Relaxed point defects in CsTlH2Se2 (I4/m)

Each is one defect in a periodic cell, named by the atoms that it adds and removes. Nearby atoms may have rearranged, and its site needn't be the most stable one. Unless it was free, the lattice is the bulk crystal's, which may come from another functional.

As in place of one Se atom (AsCs8H16Se15Tl8, charge -1), relaxed in r2SCAN+rVV10:
48
Lattice="-8.0043 8.0043 0 8.0043 8.0043 0 0 8.0043 -9.5141" pbc="T T T"
Se -1.733 9.892 -9.451
Se 1.984 17.767 -9.498
Se -6.033 17.867 -9.461
H 1.852 11.364 -9.429
Se -1.798 17.946 -9.422
H 4.78 17.882 -9.402
H -3.287 17.967 -9.42
Tl 0.112 15.735 -7.751
Tl 0.033 7.998 -7.587
Cs -3.962 15.881 -7.153
Cs -0.092 12.056 -7.09
Cs 3.996 15.972 -7.117
Cs 0.095 19.983 -7.131
Tl 3.965 11.938 -6.949
Tl -3.949 11.945 -6.411
H -0.654 9.878 -4.978
Se 5.73 10.127 -4.885
Se 2.092 10.257 -4.887
H -0.785 18.071 -4.899
H -2.081 7.288 -4.755
H 2.146 8.771 -4.84
Se -2.134 9.989 -4.813
Se 5.908 13.804 -4.843
H -1.977 15.315 -4.831
H 2.07 16.779 -4.771
H 0.676 6.02 -4.714
Se 2.164 13.994 -4.747
Se -5.923 10.253 -4.647
Se -2.053 13.85 -4.58
Se -5.838 14.011 -4.63
H 0.671 13.96 -4.64
Tl 3.913 12.181 -2.933
Cs -0.187 3.89 -2.436
Cs -3.903 8.163 -2.383
Cs 4.106 8.195 -2.425
Cs -0.072 11.794 -2.419
Tl -4.368 12.382 -2.083
Tl 0.124 15.881 -1.979
Tl 0.207 7.793 -1.937
As 1.761 5.946 -0.126
H -4.707 6.035 -0.132
Se -2.074 6.098 -0.081
Se 6.127 6.225 -0.054
Se 1.799 14.032 -0.111
H -2.052 4.613 -0.003
H 3.169 6.541 -0.006
H 1.968 11.246 -0.025
H -1.766 12.749 -0.023

As in place of one Se atom (AsCs8H16Se15Tl8, charge +1), loosely relaxed in r2SCAN+rVV10:
48
Lattice="-8.0043 8.0043 0 8.0043 8.0043 0 0 8.0043 -9.5141" pbc="T T T"
Se -1.911 14.328 -9.476
H -3.403 18.025 -9.504
H 4.131 12.278 -9.438
Se 1.738 17.536 -9.436
Se -1.907 18.047 -9.418
H 2.446 13.013 -8.261
Tl -0.087 8.088 -7.636
Cs 3.934 15.896 -7.188
Cs -4.197 16.074 -7.192
Tl -0.349 16.234 -7.172
Cs -0.006 20.177 -7.193
Cs -0.053 12.08 -7.119
Tl -4.022 12.043 -6.914
Tl 4.162 11.802 -6.454
Se -2.195 9.987 -4.931
Se -6.03 10.209 -4.937
Se -2.103 13.842 -4.873
H 2.032 16.728 -4.876
H 0.723 5.967 -4.781
H -2.205 7.314 -4.753
H -0.708 10.067 -4.829
Se -5.791 13.967 -4.827
Se 2.161 13.983 -4.783
H -2.249 15.316 -4.772
H -0.581 18.09 -4.76
H 2.012 8.782 -4.703
Se 5.93 9.949 -4.686
Se 1.991 10.266 -4.702
Se 5.903 13.837 -4.712
H 0.67 13.979 -4.714
Tl -3.984 11.938 -3.168
Tl 3.852 12.2 -2.755
Cs -0.052 4.133 -2.454
Cs 3.879 8.03 -2.398
Cs -4.14 8.156 -2.382
Cs -0.124 12.058 -2.401
Tl -0.067 16.192 -2.067
Tl -0.361 8.21 -1.933
As 2.668 4.557 -0.218
H -1.891 4.844 -0.078
H -4.722 6.13 -0.053
Se 6.135 6.458 -0.092
H 1.78 11.001 -0.116
Se 1.794 14.134 -0.107
Se -1.758 2.053 -0.033
Se 1.991 2.258 -0.039
H 4.777 9.822 -0.021
H -1.762 12.985 -0.032

As in place of one Se atom (AsCs8H16Se15Tl8, atomic moments summing to 0.5 μB), loosely relaxed in r2SCAN+rVV10:
48
Lattice="-8.0043 8.0043 0 8.0043 8.0043 0 0 8.0043 -9.5141" pbc="T T T"
Se -1.801 14.341 -9.512
Se 1.723 17.529 -9.479
H 4.649 17.916 -9.51
Se -1.936 18.074 -9.461
H 3.864 12.424 -9.366
H 2.342 13.591 -8.297
Tl 0.067 8.253 -7.689
Cs -4.18 16.005 -7.262
Cs -0.022 12.077 -7.155
Cs 4.022 15.908 -7.203
Tl -0.322 16.268 -7.232
Cs -0.06 20.23 -7.157
Tl -4.066 11.999 -6.918
Tl 4.041 11.827 -6.521
Se -2.205 9.998 -4.859
Se -6.021 10.201 -4.937
Se -2.154 13.806 -4.909
H 2.066 16.722 -4.882
Se 5.881 9.935 -4.79
H -0.713 10.047 -4.817
Se -5.815 13.971 -4.807
H 0.688 13.998 -4.761
Se 2.18 13.975 -4.773
H -2.267 15.284 -4.822
H -0.631 18.036 -4.784
H 0.699 5.991 -4.735
H -2.213 7.283 -4.724
H 2.011 8.704 -4.726
Se 1.964 10.189 -4.706
Se 5.853 13.804 -4.664
Tl -4.038 11.964 -3.08
Tl 3.841 12.09 -2.728
Cs -0.049 4.003 -2.441
Cs 3.992 8.011 -2.381
Cs -0.127 12.103 -2.432
Cs -4.122 8.117 -2.33
Tl -0.308 8.235 -2.04
Tl 0.154 16.184 -1.868
As 2.525 5.027 -0.217
H -1.805 4.852 -0.074
H -4.442 5.811 -0.059
Se 6.214 6.416 -0.062
H 1.792 11.012 -0.059
Se 2.071 13.75 -0.092
Se 1.775 1.982 -0.018
Se -1.871 2.065 -0.019
H -3.436 10.12 -0.003
H -1.756 12.937 -0.027

Sb in place of one Se atom (Cs8H16SbSe15Tl8, charge -1), relaxed in r2SCAN+rVV10:
48
Lattice="-8.0043 8.0043 0 8.0043 8.0043 0 0 8.0043 -9.5141" pbc="T T T"
Se -1.74 9.906 -9.463
H 1.822 11.281 -9.479
H -2.007 12.627 -9.51
H 3.455 14.471 -9.511
Se -6.056 17.782 -9.471
Se 1.975 17.799 -9.485
H -3.297 17.961 -9.472
Se -1.807 17.954 -9.452
H 4.773 17.923 -9.444
Tl 0.087 7.961 -7.561
Tl 0.086 15.796 -7.637
Cs -3.95 15.924 -7.153
Cs 4.042 16.031 -7.109
Cs 0.034 19.97 -7.132
Cs -0.152 11.991 -7.044
Tl 3.852 12 -7.009
Tl -4 11.949 -6.483
H -0.703 9.892 -4.881
Se 5.71 10.124 -4.871
Se 2.061 10.249 -4.855
Se 5.897 13.815 -4.855
H -0.809 18.041 -4.86
H 2.126 8.765 -4.815
Se 2.167 13.989 -4.769
H -2.019 15.311 -4.814
H 2.085 16.769 -4.752
H 0.682 5.974 -4.72
H -2.079 7.294 -4.742
Se -2.182 10.033 -4.737
Se -5.945 10.247 -4.665
Se -5.829 13.993 -4.684
H 0.675 13.956 -4.678
Se -2.086 13.837 -4.615
Tl 3.916 12.14 -2.947
Cs -0.222 3.883 -2.475
Cs -3.918 8.094 -2.374
Cs 4.103 8.179 -2.413
Cs -0.056 11.868 -2.398
Tl -4.308 12.3 -2.372
Tl 0.147 15.927 -1.958
Tl 0.139 7.908 -1.938
Sb 1.811 5.911 -0.071
H -4.673 6.016 -0.074
Se 1.832 14.022 -0.067
Se -2.038 6.108 -0.039
Se 6.203 6.282 -0.033
H 1.982 11.28 -0.018
H -1.758 12.801 -0.014

Sb in place of one Se atom (Cs8H16SbSe15Tl8, charge +1), loosely relaxed in r2SCAN+rVV10:
48
Lattice="-8.0043 8.0043 0 8.0043 8.0043 0 0 8.0043 -9.5141" pbc="T T T"
H -1.567 12.512 -9.456
Se -6.045 17.749 -9.511
Se 1.945 17.879 -9.508
Se -1.758 10.096 -9.427
H -3.259 18.052 -9.431
Se -1.766 18.075 -9.426
H 4.757 18.127 -9.37
H -1.724 20.859 -9.45
H 1.572 14.328 -8.168
Tl -0.073 8.187 -7.519
Cs -4.012 15.827 -7.264
Tl -0.063 16.438 -7.333
Cs 3.987 15.909 -7.223
Cs 0.172 20.256 -7.132
Cs 0.129 11.957 -6.916
Tl 4.12 11.897 -6.805
Tl -3.903 11.913 -6.723
Se 5.715 9.961 -4.964
H -0.802 18.019 -5.025
H -2.145 7.2 -4.852
Se -5.919 10.126 -4.893
Se -2.253 10.003 -4.843
H -0.763 10.03 -4.782
Se 5.905 13.722 -4.805
Se -2.106 13.754 -4.781
H -2.202 15.235 -4.828
H 2.236 16.653 -4.791
H 2.214 8.581 -4.694
Se 2.069 10.063 -4.729
H 0.768 14.05 -4.679
Se 2.259 13.987 -4.708
H 0.763 6.003 -4.56
Se -5.752 13.971 -4.637
Tl -4.087 11.958 -2.864
Tl 3.87 11.96 -2.916
Cs -0.143 3.664 -2.676
Cs -0.078 12.114 -2.424
Cs -3.779 7.991 -2.327
Cs 4.176 8.066 -2.322
Tl 0.149 8.515 -2.16
Tl 0.262 15.929 -1.961
H -4.607 5.734 -0.358
Sb 1.257 6.054 -0.357
H 1.681 3.203 -0.101
Se 1.956 13.994 -0.136
Se -1.347 6.014 -0.016
Se 6.218 6.332 0
H 1.971 11.366 -0.044

Sb in place of one Se atom (Cs8H16SbSe15Tl8, atomic moments summing to 0.5 μB), relaxed in r2SCAN+rVV10:
48
Lattice="-8.0043 8.0043 0 8.0043 8.0043 0 0 8.0043 -9.5141" pbc="T T T"
Se -1.739 9.911 -9.476
Se -2.035 14.118 -9.51
H 3.534 14.317 -9.51
Se 1.93 17.713 -9.498
Se -6.071 17.77 -9.5
Se -1.713 17.883 -9.477
H 4.776 17.915 -9.453
H 1.937 19.2 -9.508
Tl 0.069 7.98 -7.542
Tl 0.069 15.865 -7.498
Cs -3.993 15.95 -7.169
Cs -0.141 11.993 -7.054
Cs 4.075 16.08 -7.087
Cs 0.036 20.026 -7.15
Tl 3.923 12.083 -6.804
Tl -3.984 11.966 -6.484
Se 5.667 10.148 -4.909
H -0.847 18.116 -4.934
H 2.162 8.814 -4.811
H -0.621 9.936 -4.807
Se 2.068 10.296 -4.84
Se 5.894 13.82 -4.808
Se 2.161 14.011 -4.781
H -2.084 15.311 -4.808
H 2.08 16.762 -4.764
H 0.736 5.953 -4.666
H -2.104 7.305 -4.739
Se -2.105 9.998 -4.657
Se -5.959 10.242 -4.709
Se -5.777 13.983 -4.673
H 0.669 13.958 -4.727
Se -2.071 13.837 -4.626
Tl 3.901 12.133 -2.913
Tl -4.244 12.212 -2.571
Cs -0.211 3.872 -2.494
Cs -4.011 8.052 -2.404
Cs 4.084 8.168 -2.426
Cs -0.024 11.942 -2.387
Tl 0.09 15.93 -1.963
Tl -0.142 7.927 -1.919
Sb 1.836 5.924 -0.086
H -4.664 6.024 -0.053
Se 1.84 14.028 -0.053
H 1.801 3.251 -0.048
H -1.978 4.629 -0.036
Se 6.195 6.304 -0.018
H -3.202 9.848 -0.028
H -1.792 12.825 -0.025

Sb in place of one Se atom (Cs8H16SbSe15Tl8, charge +3), loosely relaxed in r2SCAN+rVV10:
48
Lattice="-8.0043 8.0043 0 8.0043 8.0043 0 0 8.0043 -9.5141" pbc="T T T"
Se -1.621 9.965 -9.465
H -1.789 12.558 -9.507
H -4.741 14.27 -9.497
Se -1.353 17.526 -9.463
H -2.673 16.851 -9.43
Se -2.061 14.011 -9.278
Se 6.103 14.211 -9.276
H -2.029 20.779 -8.954
H 0.819 15.252 -8.338
Tl -0.053 7.953 -7.577
Cs 3.869 16.094 -7.259
Cs 0.292 12.004 -7.207
Cs 0.268 19.929 -7.23
Cs -4.156 16.085 -7.031
Tl -3.822 12.121 -6.823
Tl 4.15 12.01 -6.555
Tl -0.127 16.026 -6.101
H -2.425 7.074 -5.058
Se -2.217 10.142 -4.916
H 0.907 5.483 -4.822
H -0.841 10.672 -4.794
Se 5.996 13.681 -4.816
Se -2.013 13.761 -4.831
Se -5.94 10.137 -4.71
Se -5.667 13.852 -4.687
Se 2.244 13.984 -4.726
H -2.369 15.196 -4.749
Se 5.843 10.059 -4.645
H 0.783 13.741 -4.606
H -0.697 18.332 -4.619
Se 2.203 10.344 -4.49
H 2.231 16.673 -4.542
H 2.735 8.969 -4.427
Tl 0.06 8.056 -3.928
Tl -3.998 11.772 -2.932
Tl 4.057 12.11 -2.654
Cs -3.835 7.919 -2.418
Cs 0.069 4.051 -2.319
Cs 4.31 7.783 -2.227
Cs -0.112 12.179 -2.201
Tl 0.253 16.184 -1.942
H 1.998 9.904 -1.782
Sb 0.246 7.53 -0.443
Se 1.995 9.75 -0.3
H 2.278 3.324 -0.217
Se -5.854 9.856 -0.084
H 4.9 9.949 -0.019
Se 1.781 14.205 -0.001

Sb in place of one Se atom (Cs8H16SbSe15Tl8, charge +2, atomic moments summing to 0.5 μB), loosely relaxed in r2SCAN+rVV10:
48
Lattice="-8.0043 8.0043 0 8.0043 8.0043 0 0 8.0043 -9.5141" pbc="T T T"
H -3.184 18.103 -9.465
Se -1.795 10.174 -9.359
H -1.561 12.184 -9.406
Se -1.459 13.818 -9.424
Se 6.22 14.332 -9.39
Se -1.692 18.069 -9.424
H 4.721 18.297 -9.363
H -1.669 20.857 -9.38
H 1.438 14.799 -8.501
Tl -0.137 8.15 -7.343
Cs -4.111 15.881 -7.286
Cs 3.92 16.023 -7.219
Tl -0.23 16.354 -7.113
Cs 0.298 20.205 -7.149
Cs 0.321 11.921 -6.87
Tl 4.334 12.243 -6.911
Tl -3.825 12.009 -6.731
Se 5.636 10.013 -5.112
H -0.886 18.143 -5.07
H -2.196 15.268 -4.963
H -2.106 7.264 -4.913
Se -2.258 10.011 -4.868
Se -5.973 10.079 -4.873
Se -2.054 13.796 -4.885
Se 5.988 13.789 -4.82
H -0.773 10.047 -4.746
H 0.828 14.044 -4.695
Se 2.32 13.998 -4.696
H 2.209 16.617 -4.679
H 2.088 8.322 -4.562
Se -5.718 13.942 -4.613
H 0.796 5.956 -4.526
Se 1.862 9.81 -4.506
Tl 3.8 11.888 -2.977
Tl -4.151 11.843 -2.91
Cs -0.255 3.577 -2.72
Cs -0.164 12.178 -2.427
Cs -3.686 7.963 -2.293
Cs 4.309 8.02 -2.349
Tl 0.205 8.59 -2.139
Tl 0.342 15.891 -1.915
Sb 1.066 6.055 -0.526
H -4.562 5.731 -0.425
H 1.605 3.19 -0.212
H 2.008 11.33 -0.186
Se 2.001 13.947 -0.16
Se -6.092 9.753 -0.027
Se 1.952 9.846 -0.034

Si in place of one Se atom (Cs8H16Se15SiTl8, charge -2), loosely relaxed in r2SCAN+rVV10:
48
Lattice="-8.0043 8.0043 0 8.0043 8.0043 0 0 8.0043 -9.5141" pbc="T T T"
Se -1.759 9.891 -9.478
Se -5.99 17.923 -9.491
Se -1.997 17.984 -9.465
Se 1.99 17.736 -9.422
H 4.754 17.875 -9.407
H 2.044 19.225 -9.409
H 3.242 14.265 -9.304
H 1.487 12.82 -9.246
Tl 0.376 8.116 -7.724
Tl 3.68 11.676 -7.576
Tl 0.241 15.827 -7.571
Cs -0.203 12.038 -7.074
Cs -3.878 15.785 -7.148
Cs 4.21 15.892 -7.076
Cs -0.051 19.962 -7.11
Tl -4.05 11.886 -6.391
H -0.702 9.866 -4.956
Se 2.057 10.181 -5.01
H 2.085 8.7 -4.85
Se 5.677 10.13 -4.893
H 2.033 16.717 -4.87
Se 2.04 14.023 -4.847
H -1.876 15.26 -4.816
H -0.849 18.024 -4.776
H 0.691 5.977 -4.739
Se -2.17 10.02 -4.722
Se -5.955 10.186 -4.663
Se 6.035 13.884 -4.733
H 0.55 13.989 -4.65
H -1.892 7.364 -4.59
Se -5.823 13.953 -4.624
Se -2.06 13.808 -4.548
Tl 3.932 12.147 -3.153
Cs -0.123 3.834 -2.386
Cs -3.946 8.037 -2.4
Cs 4.122 8.134 -2.404
Cs 0.007 11.739 -2.415
Tl 0.142 7.769 -1.986
Tl -4.453 12.343 -1.894
Tl 0.319 15.884 -1.871
H -1.982 4.622 -0.085
H -4.611 5.864 -0.11
Se -1.98 6.107 -0.088
Si 1.742 6.255 -0.067
H -3.491 9.853 -0.092
H -1.72 12.725 -0.112
Se 1.897 13.831 -0.07
Se -1.776 14.209 -0.088

Si in place of one Se atom (Cs8H16Se15SiTl8), loosely relaxed in r2SCAN+rVV10:
48
Lattice="-8.0043 8.0043 0 8.0043 8.0043 0 0 8.0043 -9.5141" pbc="T T T"
Se -2.045 14.096 -9.458
Se 1.806 17.462 -9.463
Se -1.958 17.954 -9.465
H -3.422 18.239 -9.465
Se -1.607 9.789 -9.418
H -1.945 12.618 -9.387
H 4.92 17.797 -9.304
H 1.528 14.096 -8.251
Tl -0.212 7.688 -7.506
Tl 4.19 12.094 -7.378
Tl -0.402 16.024 -7.411
Cs -4.283 15.94 -7.26
Cs 3.919 15.954 -7.109
Cs 0.183 19.902 -7.114
Cs -0.132 11.987 -7.013
Tl -3.931 12.063 -6.418
Se -2.143 17.942 -5.064
Se 2.118 10.185 -5.014
Se 6.058 13.924 -4.977
H -0.72 9.846 -4.938
Se -2.201 9.946 -4.793
Se 2.082 14.039 -4.761
H -2.032 15.413 -4.849
H -0.669 17.879 -4.833
H 0.769 5.884 -4.693
H -1.941 7.388 -4.726
H 2.122 8.741 -4.668
H 0.585 13.932 -4.698
H 2.122 16.718 -4.68
Se -5.893 10.198 -4.587
Se -1.948 13.943 -4.591
Se -5.752 13.953 -4.52
Tl 3.924 12.058 -3.266
Tl -3.958 11.957 -2.567
Cs -0.312 3.85 -2.496
Cs 0.018 11.624 -2.456
Cs 4.131 8.145 -2.377
Cs -3.921 7.944 -2.346
Tl 0.06 15.598 -2.21
Tl 0.134 7.47 -1.942
Si 1.876 5.74 -0.186
H -4.725 5.836 -0.166
Se 1.785 13.926 -0.154
Se 2.194 3.429 -0.082
H 3.307 6.24 -0.105
H 1.827 10.935 -0.088
H -1.657 12.626 -0.076
Se -1.8 14.109 -0.088

Si in place of one Se atom (Cs8H16Se15SiTl8, charge +2), loosely relaxed in r2SCAN+rVV10:
48
Lattice="-8.0043 8.0043 0 8.0043 8.0043 0 0 8.0043 -9.5141" pbc="T T T"
H -4.673 14.097 -9.473
Se -6.156 14.151 -9.491
Si -0.126 14.666 -9.508
Se -6 17.829 -9.475
H 1.961 11.305 -9.433
H 0.87 13.499 -9.446
H 2.009 19.252 -9.433
Tl 0.333 8.021 -7.421
Tl 0.148 16.613 -7.343
Cs -3.736 15.991 -7.228
Cs 4.158 15.89 -7.122
Cs 0.016 20.231 -7.125
Cs 0.108 11.918 -6.987
Tl -3.988 11.99 -6.691
Tl 4.11 11.899 -6.584
Se 2.017 18.059 -4.987
H 2.256 8.655 -4.824
Se -1.97 13.774 -4.784
Se -5.664 13.992 -4.813
H 0.832 13.994 -4.817
H 2.153 16.58 -4.84
H -0.649 18.121 -4.781
H 0.849 5.993 -4.747
Se -2.218 10.044 -4.724
Se 5.865 10.023 -4.71
Se 2.124 10.133 -4.724
H -0.737 10.201 -4.686
Se 2.322 13.976 -4.749
H -2.046 15.255 -4.707
H -2.056 7.253 -4.634
Se 6.044 13.778 -4.635
Tl -3.759 12.037 -2.901
Tl 4.131 12.017 -2.814
Cs 0.257 3.909 -2.521
Cs 4.044 7.979 -2.393
Cs 0.19 12.189 -2.414
Cs -3.907 8.013 -2.302
Tl -0.032 8.564 -2.208
Tl 0.223 15.942 -2.079
Se 6.27 6.441 -0.065
H -1.699 12.963 -0.1
Se -1.85 1.96 -0.005
H -1.85 3.53 -0.017
Se -2.082 5.61 -0.033
Se 1.982 9.765 -0.006
H 4.655 9.997 -0.006
H -3.113 10.113 -0.04
Se -1.619 10.095 -0.044

Si in place of one Se atom (Cs8H16Se15SiTl8, charge -1, atomic moments summing to 0.4 μB), loosely relaxed in r2SCAN+rVV10:
48
Lattice="-8.0043 8.0043 0 8.0043 8.0043 0 0 8.0043 -9.5141" pbc="T T T"
Se -1.715 9.884 -9.47
H 1.381 12.904 -9.487
H -3.418 17.674 -9.497
Se 1.998 17.791 -9.471
Se -5.892 17.964 -9.474
H 4.799 17.859 -9.426
H 2.066 19.278 -9.37
Tl 0.369 8.144 -7.681
Tl 0.075 16.076 -7.656
Tl 3.725 11.672 -7.483
Cs -0.206 12.048 -7.111
Cs -3.936 15.712 -7.086
Cs 4.194 15.945 -7.108
Cs -0.011 20.047 -7.077
Tl -4.047 11.948 -6.317
Se 5.723 10.086 -4.954
Se 2.047 10.173 -5.01
Se 2.129 13.95 -4.993
H 2.094 8.696 -4.828
H -0.786 10.007 -4.795
H 0.647 13.962 -4.757
H -1.877 15.306 -4.783
H 2.069 16.692 -4.828
H -0.801 18.01 -4.825
Se -1.93 5.926 -4.73
H 0.725 5.96 -4.63
H -1.941 7.412 -4.605
Se -2.264 10.062 -4.579
Se -5.973 10.158 -4.609
Se -1.977 13.842 -4.538
Se -5.8 13.927 -4.441
Tl 3.977 12.074 -3.219
Cs -0.113 3.843 -2.392
Cs -4.081 7.856 -2.396
Cs 4.14 8.107 -2.394
Cs 0.1 11.848 -2.422
Tl -0.061 7.859 -2.041
Tl -4.172 11.784 -2.01
Tl 0.203 15.888 -1.835
H -2.015 4.63 -0.099
H -4.647 5.86 -0.062
Se -2.018 6.114 -0.085
Si 1.629 6.369 -0.072
H -1.695 12.735 -0.119
H 3.158 6.286 -0.042
Se -1.918 9.893 -0.026
Se 1.86 13.857 -0.02
Se -1.799 14.212 -0.037

Si in place of one Se atom (Cs8H16Se15SiTl8, charge +1, atomic moments summing to 0.4 μB), loosely relaxed in r2SCAN+rVV10:
48
Lattice="-8.0043 8.0043 0 8.0043 8.0043 0 0 8.0043 -9.5141" pbc="T T T"
H 1.945 11.281 -9.466
H 0.913 13.395 -9.485
H -4.667 14.051 -9.496
Se -5.991 17.807 -9.499
Se 2.007 17.783 -9.506
H 2.046 19.269 -9.471
Se 1.853 22.13 -9.51
Tl 0.28 8.001 -7.444
Tl 0.075 16.526 -7.333
Cs -3.754 15.978 -7.238
Cs 4.088 15.905 -7.141
Cs 0.061 20.133 -7.101
Cs 0.087 11.935 -7.003
Tl -3.964 12.033 -6.726
Tl 4.125 11.912 -6.602
H 2.28 8.693 -4.838
Se -2.212 10.062 -4.804
Se -5.832 10.22 -4.785
Se -1.977 13.804 -4.799
Se -5.711 14.023 -4.797
H 0.799 14.026 -4.807
H -2.018 15.288 -4.757
H -0.677 18.125 -4.763
H 0.802 6.029 -4.745
H -2.04 7.275 -4.701
H -0.725 10.116 -4.711
Se 5.838 10.053 -4.693
Se 2.17 10.173 -4.748
Se 6.024 13.798 -4.677
Se 2.289 14.005 -4.727
H 2.282 16.742 -4.745
Tl -3.82 11.938 -2.901
Tl 4.105 12.016 -2.773
Cs 0.162 3.95 -2.499
Cs 4.057 7.939 -2.383
Cs 0.124 12.122 -2.44
Cs -3.82 7.979 -2.29
Tl 0.026 8.503 -2.196
Tl 0.234 15.961 -2.087
Se -1.836 1.978 -0.01
H -1.879 3.643 -0.02
Se -2.1 5.534 -0.017
Se 6.279 6.432 -0.018
Si -0.054 6.575 -0.01
H 4.67 9.993 -0.005
H -3.18 10.114 -0.034
Se -1.688 10.106 -0.025
H -1.682 12.953 -0.043

Bi in place of one Se atom (BiCs8H16Se15Tl8, charge -1), relaxed in r2SCAN+rVV10:
48
Lattice="-8.0043 8.0043 0 8.0043 8.0043 0 0 8.0043 -9.5141" pbc="T T T"
Se -1.741 9.893 -9.473
H 1.812 11.229 -9.509
H -2.063 12.599 -9.458
H 3.513 14.499 -9.502
Se -6.068 17.735 -9.485
Se 1.967 17.812 -9.508
H -3.284 17.906 -9.502
Se -1.795 17.94 -9.463
H 4.772 17.922 -9.467
H -1.734 20.809 -9.511
Tl 0.04 15.808 -7.595
Tl 0.087 7.913 -7.543
Cs -3.965 15.955 -7.15
Tl 3.822 12.053 -7.074
Cs 4.029 16.086 -7.1
Cs 0.04 19.947 -7.124
Cs -0.168 11.939 -7.028
Tl -4.005 11.988 -6.467
Se 5.722 10.13 -4.87
Se 5.9 13.823 -4.893
H -1.99 15.335 -4.864
H -2.074 7.302 -4.771
H 2.118 8.762 -4.786
H -0.7 9.884 -4.827
Se 2.058 10.246 -4.844
Se 2.171 13.988 -4.802
H -0.799 18.047 -4.816
H 0.696 5.946 -4.721
Se -2.18 10.036 -4.698
Se -5.816 13.993 -4.685
H 0.679 13.959 -4.728
H 2.079 16.785 -4.702
Se -5.941 10.262 -4.627
Se -2.069 13.864 -4.64
Tl 3.913 12.116 -2.983
Cs -0.259 3.907 -2.477
Cs -3.916 8.034 -2.374
Cs 4.111 8.17 -2.414
Cs -0.054 11.915 -2.404
Tl -4.279 12.282 -2.401
Tl 0.126 8 -1.951
Tl 0.14 15.936 -1.958
Bi 1.782 5.897 -0.055
H 1.958 11.292 -0.063
H -4.663 5.996 -0.037
Se -2.041 6.08 -0.001
Se 6.224 6.285 -0.015
Se 1.841 14.014 -0.045

Bi in place of one Se atom (BiCs8H16Se15Tl8, charge +1), loosely relaxed in r2SCAN+rVV10:
48
Lattice="-8.0043 8.0043 0 8.0043 8.0043 0 0 8.0043 -9.5141" pbc="T T T"
Se -1.713 9.95 -9.466
Se 1.956 10.025 -9.491
Se -6.163 14.166 -9.465
H -4.666 14.206 -9.451
Se -2.04 14.219 -9.46
H 3.471 14.325 -9.485
Se -1.776 17.882 -9.498
H -3.248 18.108 -9.493
H -2.006 12.729 -9.433
Se 6.166 14.327 -9.43
H -1.886 20.845 -9.412
Tl 0.02 7.933 -7.491
Tl -0.405 15.855 -7.153
Cs 0.033 19.96 -7.209
Cs -4.11 16.182 -7.137
Cs 0.033 11.903 -7.004
Cs 4.124 16.095 -7.022
Tl -3.968 12.151 -6.757
Tl 4.025 12.071 -6.591
H 0.79 5.848 -4.798
H -2.175 7.3 -4.758
Se 5.825 10.143 -4.766
Se -5.94 10.263 -4.826
Se -2.007 13.827 -4.823
Se -5.73 13.964 -4.794
H -2.107 15.309 -4.822
H 2.084 16.784 -4.758
H -0.69 18.188 -4.847
Se -2.174 10.092 -4.677
Se 5.983 13.827 -4.732
H 0.781 13.891 -4.667
Se 2.269 13.977 -4.671
H 2.075 8.724 -4.552
H -0.683 10.13 -4.613
Se 2.054 10.207 -4.483
Tl -4.01 12.032 -2.864
Tl 4.037 12.155 -2.682
Cs 4.26 7.953 -2.46
Cs -0.05 3.936 -2.425
Tl -0.439 7.912 -2.404
Cs -4.107 8.137 -2.294
Cs -0.054 12.071 -2.268
Tl 0.062 16.041 -1.863
H 1.851 9.566 -1.52
Se 1.823 9.295 -0.05
H 1.971 3.504 -0.026
Bi 1.637 6.523 -0.018
H 4.816 9.783 -0.014

Bi in place of one Se atom (BiCs8H16Se15Tl8, atomic moments summing to 0.6 μB), relaxed in r2SCAN+rVV10:
48
Lattice="-8.0043 8.0043 0 8.0043 8.0043 0 0 8.0043 -9.5141" pbc="T T T"
Se -1.727 9.911 -9.485
Se -1.996 14.125 -9.503
H 3.631 14.279 -9.476
Se -6.067 17.742 -9.508
Se 1.931 17.719 -9.51
Se -1.719 17.895 -9.482
H 4.787 17.923 -9.479
Tl 0.085 7.952 -7.525
Tl 0.054 15.856 -7.465
Cs -3.983 15.967 -7.167
Cs 0.045 20.006 -7.16
Cs 4.083 16.11 -7.089
Cs -0.149 11.956 -7.042
Tl 3.921 12.096 -6.825
Tl -3.993 11.984 -6.48
Se 5.669 10.152 -4.909
H -0.845 18.124 -4.92
H -2.099 7.304 -4.764
H 2.169 8.811 -4.787
H -0.612 9.928 -4.777
Se 2.071 10.292 -4.827
Se 5.896 13.82 -4.843
H 0.669 13.96 -4.753
Se 2.163 14.012 -4.804
H -2.054 15.332 -4.836
H 0.744 5.941 -4.685
Se -5.958 10.25 -4.686
Se -5.77 13.99 -4.683
H 2.085 16.771 -4.744
Se -2.096 9.994 -4.622
Se -2.056 13.859 -4.649
Tl 3.898 12.119 -2.937
Tl -4.223 12.205 -2.588
Cs -0.234 3.884 -2.504
Cs -3.998 8.023 -2.405
Cs 4.105 8.155 -2.421
Cs -0.024 11.979 -2.382
Tl -0.141 8.017 -1.955
Tl 0.106 15.956 -1.967
H 1.808 3.221 -0.084
Bi 1.827 5.904 -0.075
H -3.206 9.843 -0.05
H -1.968 4.636 -0.011
H -4.648 6.021 -0.029
Se 6.224 6.319 -0.007
H 1.951 11.202 -0.036
H -1.801 12.84 -0.005
Se 1.855 14.027 -0.041
